Relaxed point defects in GaAgS2 (Pna21)

Each is one defect in a periodic cell, named by the atoms that it adds and removes. Nearby atoms may have rearranged, and its site needn't be the most stable one. Unless it was free, the lattice is the bulk crystal's, which may come from another functional.

Zn in place of one Ga atom (Ag16Ga15S32Zn, charge -1), relaxed in r2SCAN+rVV10:
64
Lattice="-6.5865 -8.0056 6.4559 6.5865 -8.0056 6.4559 -6.5865 8.0056 6.4559" pbc="T T T"
S 0.642 -2.876 2.575
Ga -0.441 -0.967 3.239
S -3.672 -3.148 5.508
S -0.402 -0.857 5.527
S -3.901 -6.89 5.795
S 2.667 -6.889 5.821
S -0.617 -5.101 5.799
S -3.939 1.121 5.788
Ga 0.479 -6.983 6.447
Ga -2.82 -5.05 6.432
Ga 3.79 -4.987 6.434
Zn -6.123 -6.975 6.451
Ag -6.031 -2.997 6.521
Ag 0.557 -2.953 6.521
Ag -2.741 -1.035 6.516
Ga -6.123 1.019 6.452
Ga -2.829 2.996 6.454
Ag -6.006 5.05 6.514
S 0.391 -7.142 8.732
S -2.889 -4.864 8.728
S 3.687 -4.854 8.728
S -6.187 0.865 8.733
S -2.926 3.139 8.732
S -6.196 -7.138 8.761
S 0.648 -10.907 9.031
S -2.635 -9.113 9.033
S 3.947 -9.119 9.03
S -5.939 -2.901 9.034
S 0.661 -2.894 9.017
S -2.648 -1.115 9.016
Ga -3.76 -10.986 9.68
Ga 2.839 -10.99 9.688
Ga -0.45 -9.023 9.68
Ag -3.886 -6.966 9.744
Ag 2.739 -6.97 9.726
Ag -0.557 -5.022 9.747
Ga -3.746 -2.995 9.676
Ga -7.035 -1.016 9.681
Ga -0.463 -1.031 9.722
Ag -7.146 2.981 9.747
Ag -7.16 -5.062 9.767
Ag -3.85 1.018 9.773
S -0.373 -0.886 11.949
S -3.71 -11.13 11.956
S -0.364 -8.869 11.962
S -10.243 -3.128 11.963
S -3.678 -3.144 11.96
S -6.953 -0.86 11.96
S -0.661 -13.084 12.241
S -3.93 -6.902 12.263
S -7.224 -5.111 12.277
S -0.641 -5.11 12.258
Ga -6.119 -6.999 12.93
Ga -2.832 -5.017 12.91
Ag -2.701 -9.052 12.965
Ag -6.008 -2.966 12.981
Ag -9.307 -0.994 12.976
Ag -2.668 -1.043 12.971
S -6.194 -7.158 15.2
S -2.9 -4.861 15.188
S -2.634 -9.112 15.476
Ga -3.744 -10.992 16.137
Ag -3.848 -6.965 16.223
Ag -7.186 -5.056 16.213

Zn in place of one Ga atom (Ag16Ga15S32Zn, charge +1), loosely relaxed in r2SCAN+rVV10:
64
Lattice="-6.5865 -8.0056 6.4559 6.5865 -8.0056 6.4559 -6.5865 8.0056 6.4559" pbc="T T T"
S 0.668 -2.863 2.639
S -2.61 -1.089 2.575
Ga -0.443 -0.985 3.302
S -3.625 -3.206 5.452
S -0.396 -0.902 5.581
S -3.689 -6.924 5.734
S 2.514 -7.046 5.761
S -3.973 1.112 5.789
S -0.52 -5.026 5.859
Ga 3.643 -5.239 6.415
Ga -2.71 -5.028 6.446
Ga -6.165 1.02 6.434
Ga -2.846 2.984 6.446
Ga 0.363 -7.026 6.461
Ag -2.788 -1.05 6.472
Ag 0.783 -2.885 6.636
Ag -5.618 -2.448 6.622
Ag -5.918 4.662 6.701
Zn -5.597 -7.038 6.838
S 0.369 -7.133 8.739
S -2.951 -4.867 8.711
S 3.618 -4.887 8.677
S -6.289 0.891 8.711
S -2.898 3.105 8.729
S 0.687 -10.855 9.028
S -2.638 -9.151 9.036
S -6.172 -7.084 8.967
S -5.944 -2.882 9.003
S -2.711 -1.066 8.991
S 0.568 -2.778 9.17
Ga 2.882 -10.986 9.644
Ga -0.542 -0.827 9.603
Ga -3.72 -11.031 9.693
Ga -0.459 -9.005 9.685
Ag 2.71 -6.992 9.742
Ag -0.612 -5.008 9.652
Ag -7.257 -4.947 9.702
Ga -3.748 -2.983 9.672
Ga -7.072 -1.009 9.672
Ag -3.97 1.056 9.715
Ag -3.759 -7.008 9.777
Ag -7.142 2.995 9.817
S -3.673 -3.144 11.949
S -6.98 -0.915 11.944
S -0.694 -0.061 11.892
S -0.797 -13.942 11.976
S -3.517 -11.262 11.962
S -0.496 -8.842 11.962
S -10.318 -3.141 11.965
S -7.261 -5.089 12.21
S -0.688 -5.132 12.161
S -3.944 -6.898 12.26
Ga -6.144 -6.967 12.841
Ga -2.844 -5.024 12.904
Ag -2.84 -9.064 13.004
Ag -6.006 -3.004 12.98
Ag -9.264 -1.115 13.011
Ag -2.738 -1.117 13.006
S -6.153 -7.058 15.116
S -2.857 -4.853 15.17
S -2.671 -9.135 15.488
Ga -3.791 -10.995 16.131
Ag -7.081 -4.92 16.109
Ag -3.839 -6.953 16.16
